Relaxed structures: amorphous SiO2/HfO2 with an oxide layer of 75% Te and 25% B

Each slab has the added oxide between SiO2 below and HfO2 above. Learned potentials melted, quenched and relaxed it. DFT then relaxed only its middle, for up to 12 steps.

A slab (B2Hf24O111Si24Te6), relaxed in r2SCAN:
167
Lattice="10.5 0 0 0 10.5 0 0 0 30" pbc="T T F"
O 3.696 0.195 5.382
O 1.957 2.213 5.419
O 0.95 10.071 5.468
O 6.264 9.827 5.582
Si 2.177 0.62 5.842
O 6.562 4.452 5.85
O 9.173 5.46 5.846
O 7.103 7.134 5.755
O 8.821 9.131 5.765
O 1.336 4.87 5.936
O 0.394 7.495 6.097
Si 5.102 0.3 6.238
O 3.919 3.954 6.194
Si 7.304 8.705 6.21
Si 2.313 3.588 6.286
Si 7.601 5.665 6.292
Si 10.387 9.056 6.253
O 5.554 1.892 6.358
Si 0.138 5.901 6.446
Si 5.445 3.518 6.652
O 2.238 0.575 7.45
O 4.855 10.169 7.722
O 2.057 3.175 7.833
O 6.982 8.707 7.823
O 10.259 9.547 7.795
O 7.612 5.646 7.915
O 0.058 5.784 8.061
O 5.776 3.847 8.242
Si 1.889 1.726 8.518
O 4.657 7.613 8.627
Si 5.565 8.991 8.588
O 0.335 1.472 8.914
Si 6.919 4.729 9.046
Si 10.296 10.442 9.124
O 2.301 6.056 9.249
O 8.075 3.599 9.421
O 8.728 0.087 9.546
Si 0.705 5.72 9.499
O 2.91 1.792 9.779
Si 3.683 6.791 9.764
O 5.713 9.468 10.117
O 0.184 4.294 10.154
O 4.629 5.596 10.319
O 7.106 5.768 10.296
O 10.46 6.88 10.371
O 0.587 9.89 10.45
Si 9.258 3.578 10.546
Si 8.456 0.784 10.986
O 9.414 2.07 11.043
O 3.141 7.53 11.133
Si 3.566 2.084 11.229
O 6.894 1.002 11.264
O 4.62 3.317 11.415
Si 5.71 10.405 11.436
O 4.337 0.727 11.637
Si 4.783 4.892 11.785
Si 7.636 5.549 11.817
O 8.607 4.27 11.863
Si 10.293 6.956 11.986
Si 0.123 9.882 12.03
O 9.077 10.336 12.134
O 2.347 2.486 12.234
O 8.706 6.679 12.344
O 6.209 5.221 12.547
O 1.133 6.128 12.493
Si 2.649 6.783 12.542
O 0.154 8.394 12.585
O 3.625 5.482 12.748
O 5.951 9.493 12.745
O 1.099 0.184 13.053
O 0.022 2.827 13.631
O 2.798 7.863 13.709
Te 1.528 1.879 13.838
Si 5.742 9.565 14.354
O 4.171 9.544 14.69
B 3.415 8.387 14.821
O 6.475 0.388 14.897
O 6.36 8.224 15.028
O 8.774 10.395 15.082
B 7.721 0.793 15.21
O 7.842 2.074 15.622
Te 9.355 3.239 15.878
O 3.24 7.811 16.017
O 10.053 8.101 16.09
O 0.064 1.924 16.308
Te 10.154 9.94 16.373
Te 6.66 7.77 16.893
O 5.357 6.429 17.075
O 1.981 5.351 17.47
O 8.901 3.848 17.598
Te 0.162 6.613 17.632
Hf 3.414 6.764 17.644
O 5.661 9.151 17.591
O 8.875 9.957 17.692
O 1.605 7.652 18.095
O 9.858 7.707 19.174
O 0.078 5.395 19.314
O 3.84 5.478 19.331
O 3.933 7.988 19.309
O 7.175 5.426 19.444
O 3.769 0.215 19.483
O 7.118 0.184 19.498
O 0.263 2.911 19.511
O 7.096 2.931 19.533
O 3.733 3.027 19.468
O 7.151 8.161 19.518
Hf 8.843 4.118 19.627
Hf 1.954 4.227 19.625
O 0.209 10.465 19.644
Hf 5.47 9.514 19.699
Hf 8.792 9.524 19.688
Hf 5.494 4.258 19.849
Te 2.039 9.646 19.779
Hf 0.159 1.62 21.016
Hf 7.173 1.558 21.008
Hf 3.754 1.679 20.985
O 1.921 5.77 20.994
Hf 0.03 6.804 20.964
Hf 3.748 6.835 20.984
Hf 7.211 6.811 20.986
O 2.002 0.499 21.191
O 8.92 0.48 21.21
O 8.939 5.636 21.22
O 5.426 0.499 21.289
O 5.439 5.691 21.287
O 1.882 8.336 21.273
O 1.969 3.028 21.434
O 8.946 2.978 21.402
O 8.967 8.237 21.45
O 5.383 8.263 21.428
O 5.412 3.039 21.473
O 0.177 1.887 23.105
O 3.673 1.888 23.104
O 7.178 1.888 23.104
O 0.178 7.137 23.103
O 3.681 7.138 23.104
O 7.182 7.138 23.101
O 0.181 4.415 23.302
O 3.682 4.415 23.304
O 7.184 4.416 23.301
O 0.181 9.665 23.298
O 3.681 9.667 23.298
O 7.179 9.665 23.296
Hf 1.93 3.304 23.59
Hf 5.433 3.305 23.588
Hf 8.931 3.303 23.59
Hf 1.931 8.554 23.585
Hf 5.43 8.554 23.584
Hf 8.93 8.553 23.583
Hf 0.179 0.64 24.689
Hf 3.679 0.641 24.689
Hf 7.179 0.638 24.688
Hf 0.181 5.889 24.69
Hf 3.682 5.889 24.691
Hf 7.184 5.893 24.688
O 1.928 1.935 25.062
O 5.427 1.936 25.06
O 8.929 1.936 25.065
O 1.93 4.743 25.118
O 5.434 4.746 25.115
O 8.932 4.746 25.115
O 1.932 7.185 25.059
O 5.433 7.186 25.058
O 8.93 7.189 25.061
O 1.93 9.994 25.111
O 5.43 9.994 25.111
O 8.928 9.995 25.108

A slab (B2Hf24O111Si24Te6), relaxed in r2SCAN:
167
Lattice="10.5 0 0 0 10.5 0 0 0 30" pbc="T T F"
O 8.274 3.358 5.327
O 6.327 1.685 5.408
O 5.627 4.313 5.642
O 10.084 5.055 5.736
O 4.597 10.316 5.768
O 1.891 0.118 5.867
Si 6.782 3.162 5.899
O 0.167 2.249 6.041
Si 9.652 3.538 6.183
O 1.067 7.062 6.189
O 9.02 7.674 6.208
O 9.786 10.264 6.168
Si 5.993 0.391 6.336
O 7.184 9.766 6.27
O 3.271 8.268 6.408
O 3.303 5.57 6.483
Si 10.114 6.482 6.546
Si 3.222 9.884 6.488
Si 0.534 0.724 6.57
Si 8.67 9.215 6.699
Si 4.653 4.762 6.908
Si 2.508 6.942 6.9
O 6.888 3.154 7.527
O 4.352 3.371 7.744
O 9.363 3.619 7.766
O 5.704 0.952 7.86
O 5.41 5.811 7.874
O 3.261 10.345 8.04
O 9.987 6.098 8.138
O 0.81 0.624 8.2
Si 5.638 2.513 8.333
O 8.748 9.251 8.32
O 2.224 7.022 8.493
Si 9.175 4.836 8.805
O 6.569 7.898 8.818
Si 2.168 0.381 9.09
O 7.698 5.417 9.069
Si 6.348 6.304 9.073
Si 7.742 8.81 9.485
O 2.57 1.846 9.742
O 5.708 2.588 9.939
Si 2.091 7.714 9.95
O 1.936 9.365 9.927
O 3.523 4.576 10.095
O 7.159 10.157 10.171
O 9.814 4.629 10.265
O 5.694 6.027 10.513
Si 2.773 3.208 10.674
O 1.013 6.697 10.722
O 3.476 7.306 10.703
O 8.469 7.958 10.677
Si 4.152 5.851 10.922
O 0.395 0.835 11.136
Si 0.479 5.222 11.223
O 1.469 3.913 11.31
Si 5.362 2.38 11.518
Si 7.029 0.038 11.735
O 3.79 2.639 11.811
O 5.667 0.845 11.967
O 8.266 1.011 12.23
Si 8.453 8.234 12.285
O 6.263 3.389 12.388
O 4.081 5.531 12.493
O 7.144 9.166 12.597
Te 10.091 0.539 12.686
O 9.788 9.118 12.674
O 10.493 5.451 12.754
O 8.357 6.899 13.148
Si 9.236 5.664 13.746
O 8.398 4.303 13.816
Si 4.343 5.319 14.038
Te 6.837 3.207 14.27
O 5.873 4.93 14.486
O 3.373 4.144 14.576
B 3.689 2.808 14.748
O 4.964 2.339 14.758
O 4.104 6.769 14.762
O 2.605 1.941 14.918
O 9.729 6.072 15.243
Te 3.181 7.968 15.906
O 9.661 8.609 15.94
O 4.369 9.397 15.998
O 7.119 9.534 16.195
O 7.088 3.673 16.418
Si 9.553 7.079 16.493
Te 2.069 1.133 16.582
Te 8.805 10.22 16.696
O 0.911 2.537 16.991
Hf 5.635 0.216 17.075
Te 5.992 5.05 17.08
O 3.92 1.416 17.152
O 7.433 1.197 17.258
O 8.222 6.887 17.393
O 3.753 7.093 17.414
O 0.397 6.907 17.453
O 4.485 4.063 17.585
O 8.857 9.451 18.506
O 5.574 9.595 18.731
O 2.142 1.33 18.766
O 9.485 1.372 18.75
O 6.69 4.489 18.801
B 0.454 6.846 18.812
O 2.602 9.276 18.831
O 5.753 1.742 18.901
Hf 7.724 2.498 18.856
O 9.342 3.893 18.883
Hf 3.875 2.595 18.982
O 2.257 3.873 19.011
Hf 0.53 2.696 19.108
O 5.945 7.01 19.059
Hf 7.804 7.754 19.233
Hf 4.08 8.027 19.245
O 1.622 6.677 19.483
O 9.775 6.836 19.567
Hf 9.398 0.047 20.386
Hf 2.217 10.46 20.384
Hf 5.768 0.244 20.469
O 7.624 1.208 20.472
Hf 9.168 5.07 20.504
Hf 2.453 5.172 20.473
Hf 5.884 5.413 20.474
O 4.042 6.45 20.545
O 3.961 1.21 20.563
O 0.566 1.346 20.678
O 4.245 3.935 20.731
O 7.645 6.42 20.773
O 7.627 9.169 20.806
O 7.56 3.864 20.937
O 0.554 4.183 20.879
O 4.181 9.203 20.941
O 0.516 9.295 20.874
O 2.346 5.098 22.555
O 5.847 5.103 22.556
O 9.338 5.103 22.557
O 2.346 10.347 22.55
O 5.847 10.351 22.552
O 9.337 10.352 22.551
O 2.349 2.572 22.746
O 9.348 2.576 22.749
O 2.348 7.821 22.748
O 9.347 7.824 22.75
O 5.851 2.574 22.751
O 5.848 7.824 22.752
Hf 0.599 3.687 23.038
Hf 4.099 3.688 23.037
Hf 7.598 3.692 23.04
Hf 0.599 8.936 23.033
Hf 4.1 8.937 23.035
Hf 7.598 8.941 23.037
Hf 2.349 1.1 24.133
Hf 5.849 1.101 24.137
Hf 9.347 1.102 24.136
Hf 2.349 6.351 24.138
Hf 5.849 6.352 24.141
Hf 9.347 6.353 24.141
O 0.597 5.057 24.509
O 4.098 5.056 24.511
O 7.596 5.059 24.519
O 0.596 10.306 24.503
O 4.098 10.306 24.506
O 7.597 10.308 24.513
O 0.6 2.248 24.562
O 4.098 2.247 24.563
O 7.6 2.249 24.564
O 0.599 7.499 24.563
O 4.098 7.499 24.565
O 7.6 7.5 24.566

A slab (B2Hf24O111Si24Te6), relaxed in r2SCAN:
167
Lattice="10.5 0 0 0 10.5 0 0 0 30" pbc="T T F"
O 10.432 10.447 5.2
O 2.629 0.649 5.3
O 0.204 5.222 5.298
O 7.85 9.579 5.323
O 2.8 4.302 5.417
O 0.784 2.546 5.478
O 5.471 4.987 5.529
O 8.093 5.905 5.489
O 6.049 7.687 5.682
O 9.876 7.841 5.651
O 5.212 10.276 5.697
Si 1.084 0.961 5.781
Si 1.238 4.073 5.879
Si 9.383 9.387 5.893
O 4.524 2.376 6.013
Si 6.55 6.152 5.996
Si 9.622 6.257 5.998
Si 4.257 4.004 6.112
Si 6.425 9.243 6.08
Si 4.026 0.804 6.169
O 1.032 0.646 7.369
O 1.184 4.244 7.491
O 9.28 9.691 7.498
O 6.723 6.075 7.59
O 9.85 6.064 7.617
O 3.598 0.367 7.702
O 4.113 4.438 7.67
O 6.734 9.429 7.683
Si 8.024 10.09 8.446
Si 2.177 0.593 8.491
O 7.815 1.216 8.537
Si 0.467 5.274 8.511
O 5.628 2.714 8.816
Si 4.077 3.305 8.937
O 2.806 2.208 8.995
Si 6.674 6.299 9.149
O 1.54 6.22 9.206
O 5.178 6.845 9.372
Si 6.699 1.792 9.596
O 10.231 4.444 9.717
O 7.862 7.206 9.734
O 1.609 10.322 9.745
O 10.395 7.952 9.814
O 6.892 4.921 9.945
O 8.353 9.66 9.96
O 5.811 0.649 10.356
O 4.024 4.031 10.423
O 2.885 7.731 10.422
Si 8.924 8.209 10.393
Si 1.269 7.29 10.484
O 7.529 2.582 10.748
Si 4.419 7.381 10.679
O 5.281 8.682 11.09
Si 7.346 4.106 11.242
Si 10.32 4.712 11.307
Si 1.852 10.114 11.352
Si 5.043 10.225 11.411
O 3.437 10.471 11.488
O 0.602 6.136 11.585
O 1.218 8.685 11.745
O 4.558 6.254 11.83
Si 4.519 4.648 11.863
O 8.765 4.66 11.877
O 8.904 8.114 12.025
O 0.609 3.517 12.099
O 1.121 0.759 12.277
O 6.052 4.156 12.26
Te 2.135 2.452 12.497
O 5.523 0.032 12.933
O 3.439 4.206 13.001
Te 10.145 7.921 13.455
O 4.198 8.348 13.785
O 9.638 9.648 14.111
Si 4.88 9.75 14.191
O 1.909 2.647 14.359
O 8.782 7.03 14.435
O 0.346 5.39 14.536
O 2.825 6.538 14.507
B 3.968 7.253 14.618
B 10.381 0.014 14.895
Hf 2.234 4.71 14.945
O 3.809 0.12 15.014
Te 9.083 5.134 15.13
O 9.73 1.174 15.22
O 6.186 9.53 15.226
O 1.085 10.216 15.432
O 4.887 6.981 15.582
O 4.308 4.471 15.74
Te 5.555 3.079 15.915
O 9.922 3.628 16.156
Hf 2.556 0.572 16.535
Si 9.891 2.089 16.549
O 4.416 1.927 16.784
O 8.87 6.009 16.802
O 1.935 4.594 16.882
Te 5.619 9.659 17.015
O 6.34 4.176 17.291
Hf 4.937 5.953 17.299
O 0.736 1.587 17.422
O 8.568 1.851 17.446
O 2.706 9.406 17.513
O 5.878 7.877 17.65
Te 9.617 8.686 17.742
O 7.296 10.02 17.775
O 3.263 6.688 17.965
O 0.597 7.833 18.481
O 2.913 1.191 18.731
Hf 8.3 5.511 18.684
O 4.117 4.406 18.753
Hf 2.106 4.775 18.806
O 8.407 7.697 18.818
O 10.306 4.832 18.91
O 9.834 10.203 18.877
Hf 7.978 1.112 19.124
Hf 2.481 8.154 19.075
O 6.009 1.694 19.227
O 6.266 5.986 19.156
Hf 0.975 1.038 19.524
O 7.824 3.621 19.571
O 4.77 9.266 19.639
Hf 6.477 8.15 19.657
Hf 5.677 3.791 19.849
Hf 4.345 0.817 20.018
O 1.443 3.01 20.014
O 9.595 1.832 20.2
O 2.203 6.289 20.209
O 7.469 9.831 20.327
O 2.106 9.853 20.303
Hf 9.832 3.837 20.501
O 8.62 5.882 20.654
O 4.278 2.646 20.772
O 6.201 7.806 21.672
O 6.094 4.587 21.801
O 0.782 4.465 21.892
O 0.962 0.955 21.953
O 3.408 7.931 22.016
O 6.22 0.966 22.073
O 3.486 4.469 22.076
O 0.969 7.913 22.072
O 3.425 0.813 22.162
Hf 2.585 2.677 22.303
Hf 2.378 6.132 22.322
Hf 7.412 9.626 22.309
O 8.68 4.17 22.365
Hf 2.297 9.628 22.386
Hf 7.621 5.996 22.493
O 8.656 8.022 22.536
O 8.731 0.538 22.961
Hf 4.895 7.904 23.43
Hf 7.532 2.475 23.451
Hf 10.259 4.355 23.549
Hf 5.015 4.605 23.584
Hf 10.317 7.697 23.587
Hf 4.947 0.718 23.683
Hf 10.492 1.018 23.682
O 1.256 2.681 23.829
O 4.171 2.682 23.754
O 1.065 6.107 23.891
O 3.752 6.222 23.92
O 6.244 6.434 23.867
O 6.19 9.441 23.879
O 9.125 6.048 24.01
O 0.664 9.592 24.035
O 3.641 9.565 23.992
O 9.343 2.627 24.391
O 6.703 3.961 24.371
O 6.473 1.408 24.691

A slab (B2Hf24O111Si24Te6), relaxed in r2SCAN:
167
Lattice="10.5 0 0 0 10.5 0 0 0 30" pbc="T T F"
O 8.019 7.15 5.341
O 6.321 9.27 5.447
O 5.318 6.712 5.593
O 4.869 4.063 5.734
O 8.17 0.663 5.797
Si 6.573 7.713 5.919
O 5.598 1.404 5.968
O 0.346 6.641 5.989
O 3.066 2.214 6.146
Si 6.651 0.181 6.233
O 2.818 5.676 6.24
Si 4.449 5.534 6.334
O 0.367 1.914 6.385
Si 9.285 6.987 6.38
Si 4.62 2.615 6.466
O 8.524 3.012 6.566
Si 9.27 1.555 6.662
O 1.88 10.378 6.712
Si 1.857 1.486 6.944
Si 1.638 6.504 6.99
O 9.398 8.479 7.032
O 8.886 5.684 7.262
O 2.342 7.92 7.31
O 6.735 7.722 7.539
Si 8.494 4.187 7.678
O 6.513 10.289 7.832
O 4.791 5.529 7.929
Si 1.972 9.331 7.945
O 9.37 0.597 7.985
O 4.869 2.918 8.068
Si 9.541 9.507 8.288
O 7.057 4.287 8.379
O 2.27 1.735 8.531
O 1.124 5.967 8.457
Si 6.81 8.898 8.649
O 9.59 3.572 8.706
Si 5.484 4.293 8.723
O 0.569 9.319 8.781
O 3.149 9.835 8.937
O 8.345 9.037 9.258
Si 2.661 0.75 9.86
O 5.99 8.607 9.993
Si 1.375 5.789 10.06
O 2.889 5.138 10.231
Si 9.427 4.038 10.268
O 5.611 4.469 10.327
O 8.249 5.226 10.457
O 1.324 0.259 10.703
O 0.325 4.689 10.669
O 3.978 0.566 10.935
O 2.293 2.478 10.874
O 1.11 7.12 10.906
Si 6.802 5.204 11.23
O 8.926 2.863 11.273
Te 3.404 3.777 11.47
Si 6.378 8.255 11.55
O 6.16 6.615 11.64
Te 9.678 7.513 11.652
O 7.834 8.511 12.144
Si 1.234 9.993 12.108
Si 3.981 10.077 12.228
O 10.406 9.12 12.333
O 2.639 9.171 12.273
O 5.285 9.132 12.413
O 7.079 4.301 12.539
Si 8.192 3.108 12.71
O 2.425 4.767 12.813
O 7.379 1.791 13.193
O 9.745 6.514 13.221
O 1.191 0.558 13.358
O 3.817 0.53 13.602
O 9.372 3.62 13.724
Si 2.408 1.069 14.272
O 2.432 2.679 14.306
O 5.269 3.208 14.321
Si 2.502 4.281 14.353
Te 6.162 1.572 14.745
Te 9.687 5.033 14.982
O 1.206 4.944 15.094
O 3.802 4.796 15.207
B 5.07 4.214 15.286
O 2.217 0.593 15.809
O 7.609 2.224 15.759
Te 6.548 8.055 15.914
O 6.053 4.596 16.122
O 6.91 9.842 16.181
O 9.888 3.728 16.344
O 5.16 2.146 16.827
O 0.657 8.871 16.752
Te 8.972 0.415 16.852
O 8.011 7.43 16.992
Si 1.696 1.245 17.203
O 0.04 6.181 17.165
O 2.314 2.75 17.319
O 5.499 7.488 17.349
O 0.102 1.274 17.439
Hf 1.025 4.466 17.418
O 2.899 8.117 17.429
Hf 6.885 3.22 17.472
B 1.652 8.563 17.613
Hf 9.854 7.79 18.041
O 8.096 1.542 18.099
O 7.91 4.675 18.394
O 9.013 9.784 18.418
O 2.38 0.513 18.5
Hf 4.216 1.771 18.572
O 2.38 5.581 18.6
O 5.169 0.098 18.706
O 5.221 5.442 18.79
Hf 6.982 6.537 18.782
Hf 3.848 7.055 18.85
O 1.105 8.513 19.002
O 5.884 2.822 19.247
O 0.393 3.893 19.166
O 8.862 6.863 19.49
O 5.922 7.86 19.824
Hf 8.802 0.854 20.048
O 3.443 3.203 20.031
O 3.479 8.518 20.188
O 8.754 2.745 20.303
Hf 9.028 4.675 20.253
Hf 1.972 9.925 20.318
Hf 5.202 4.314 20.431
Hf 1.942 4.592 20.372
Hf 5.324 9.661 20.392
O 7.082 0.289 20.837
O 0.182 0.397 20.759
O 7.058 5.369 20.769
O 3.641 0.472 20.866
O 3.649 5.725 20.852
O 0.231 5.589 20.956
O 1.886 4.436 22.516
O 5.381 4.438 22.519
O 8.891 4.44 22.518
O 1.881 9.687 22.511
O 5.391 9.688 22.512
O 8.886 9.69 22.511
O 1.89 1.715 22.699
O 5.385 1.716 22.704
O 8.887 1.715 22.704
O 1.887 6.962 22.709
O 5.386 6.964 22.706
O 8.884 6.964 22.707
Hf 0.138 0.596 22.991
Hf 3.636 0.598 22.99
Hf 7.136 0.599 22.992
Hf 0.136 5.846 23.001
Hf 3.636 5.845 23.001
Hf 7.135 5.848 22.998
Hf 1.889 3.18 24.097
Hf 5.385 3.181 24.099
Hf 8.889 3.181 24.098
Hf 1.886 8.431 24.096
Hf 5.387 8.432 24.095
Hf 8.886 8.435 24.096
O 0.14 2.031 24.518
O 3.636 2.028 24.524
O 7.136 2.034 24.52
O 0.141 4.474 24.475
O 3.632 4.471 24.475
O 7.136 4.474 24.469
O 0.134 7.284 24.524
O 3.638 7.282 24.527
O 7.135 7.285 24.524
O 0.135 9.725 24.466
O 3.634 9.722 24.458
O 7.138 9.727 24.467

A slab (B2Hf24O111Si24Te6), relaxed in r2SCAN:
167
Lattice="10.5 0 0 0 10.5 0 0 0 30" pbc="T T F"
O 5.676 0.878 5.289
O 5.989 3.707 5.421
O 4.788 8.552 5.505
O 7.83 5.786 5.696
O 5.156 6.067 6.051
O -0.001 6.681 6.144
Si 5.198 10.013 6.108
Si 5.959 2.256 6.171
Si 6.423 5.077 6.197
O 2.629 6.923 6.183
Si 4.192 7.309 6.411
O 8.448 8.192 6.544
O 2.158 2.069 6.565
O 1.403 4.589 6.56
Si 8.938 6.659 6.551
O 8.978 0.225 6.779
O 7.445 2.252 6.794
O 3.774 10.405 6.777
Si 1.363 6.176 6.884
O 10.113 2.678 7.087
O 6.44 9.789 7.129
Si 1.163 3.161 7.247
O 4.737 2.256 7.271
Si 8.029 9.513 7.337
Si 3.377 1.341 7.361
Si 8.837 1.728 7.391
O 6.666 4.734 7.791
O 4.245 7.67 8.008
O 8.926 6.031 8.062
O 1.363 6.406 8.511
O 6.693 7.176 8.632
Si 7.486 5.762 8.745
O 1.645 3.34 8.803
O 2.813 1.052 8.858
O 8.263 9.516 8.947
O 8.643 1.626 8.999
Si 5.213 7.354 9.249
Si 1.356 4.992 9.478
Si 8.324 0.32 9.917
O 4.853 5.875 9.904
O 7.852 4.914 10.1
O 10.446 5.08 10.218
O 5.195 8.647 10.241
Si 3.103 1.646 10.352
O 3.919 3.097 10.398
O 6.837 0.35 10.595
O 2.486 5.191 10.599
Si 4.022 4.71 10.762
O 9.61 0.343 10.916
O 4.166 0.554 10.992
Si 9.172 4.478 10.991
O 1.609 1.663 11.084
Si 5.468 10.065 11.059
O 9.612 2.927 11.266
Si 0.009 1.573 11.541
O 4.642 4.881 12.234
O 8.8 5.165 12.418
O 5.733 9.6 12.589
O 0.012 1.209 13.115
O 8.991 7.906 13.249
Te 5.445 7.645 13.338
O 0.679 6.021 13.493
Si 4.538 4.649 13.858
Te 9.309 6.253 13.908
O 3.802 8.133 13.947
O 0.638 3.483 14.095
O 2.94 4.659 14.119
O 5.28 3.3 14.28
Te 7.714 9.954 14.309
Si 1.395 4.862 14.443
Si 0.572 1.91 14.482
Te 3.016 10.15 14.513
O 5.272 5.953 14.564
O 6.545 8.435 14.745
O 6.479 0.862 14.845
O 2.024 1.32 14.868
O 1.602 8.939 15.051
O 10.031 1.666 15.663
Te 6.628 2.68 15.714
O 0.927 5.281 15.942
O 8.503 9.776 15.968
O 3.801 10.211 16.179
O 3.275 6.071 16.405
B 1.245 8.866 16.379
O 6.973 5.146 16.528
O 5.159 2.662 16.836
Hf 5.086 6.044 17.14
Si 1.825 6.073 17.059
O 1.328 7.684 17.136
O 0.801 9.905 17.094
Hf 9.553 0.57 17.248
Te 5.611 9.714 17.225
O 7.755 1.801 17.354
O 8.635 7.193 17.479
O 4.818 8.017 17.476
Si 7.914 5.788 17.691
O 5.036 0.499 18.521
O 8.892 4.754 18.53
O 1.662 5.485 18.518
O 4.323 4.88 18.557
O 6.644 6.3 18.676
O 6.723 9.271 18.827
O 9.89 1.723 18.857
Hf 4.629 2.672 18.909
O 9.587 9.655 18.908
Hf 8.206 2.825 19.157
O 6.363 3.574 19.204
Hf 1.175 8.778 19.203
O 2.268 10.425 19.293
Hf 8.293 8.037 19.423
O 2.751 2.938 19.564
O 10.219 7.22 19.768
O 2.72 7.637 19.91
Hf 2.801 5.029 20.17
O 7.733 1.276 20.355
Hf 6.185 5.28 20.494
Hf 9.704 5.464 20.548
B 3.975 7.821 20.453
Hf 6.103 10.495 20.457
Hf 9.717 0.394 20.621
O 4.634 6.639 20.622
Hf 2.523 1.184 20.734
O 4.673 1.453 20.651
O 7.91 6.564 20.765
O 8.142 4.025 20.936
O 4.527 9.033 20.887
O 4.517 4.108 21.006
O 0.951 4.545 20.954
O 0.65 9.385 21.027
O 7.959 9.351 21.024
O 0.691 1.624 21.132
O 2.684 0.045 22.635
O 6.184 0.049 22.636
O 9.677 0.05 22.637
O 2.686 5.295 22.635
O 6.183 5.298 22.634
O 9.677 5.299 22.635
O 2.689 2.769 22.827
O 6.189 2.772 22.832
O 9.689 2.774 22.832
O 2.69 8.02 22.828
O 6.19 8.023 22.833
O 9.688 8.024 22.832
Hf 0.939 3.886 23.119
Hf 4.439 3.887 23.119
Hf 7.938 3.889 23.122
Hf 0.94 9.136 23.119
Hf 4.44 9.136 23.12
Hf 7.938 9.139 23.124
Hf 2.689 1.3 24.219
Hf 6.189 1.301 24.222
Hf 9.688 1.303 24.221
Hf 2.689 6.549 24.217
Hf 6.189 6.55 24.221
Hf 9.688 6.552 24.22
O 0.936 0.007 24.589
O 4.439 0.007 24.592
O 7.934 0.01 24.596
O 0.941 2.448 24.645
O 4.437 2.448 24.646
O 7.94 2.451 24.648
O 0.936 5.257 24.587
O 4.439 5.256 24.59
O 7.934 5.259 24.594
O 0.941 7.697 24.645
O 4.438 7.698 24.646
O 7.94 7.701 24.648
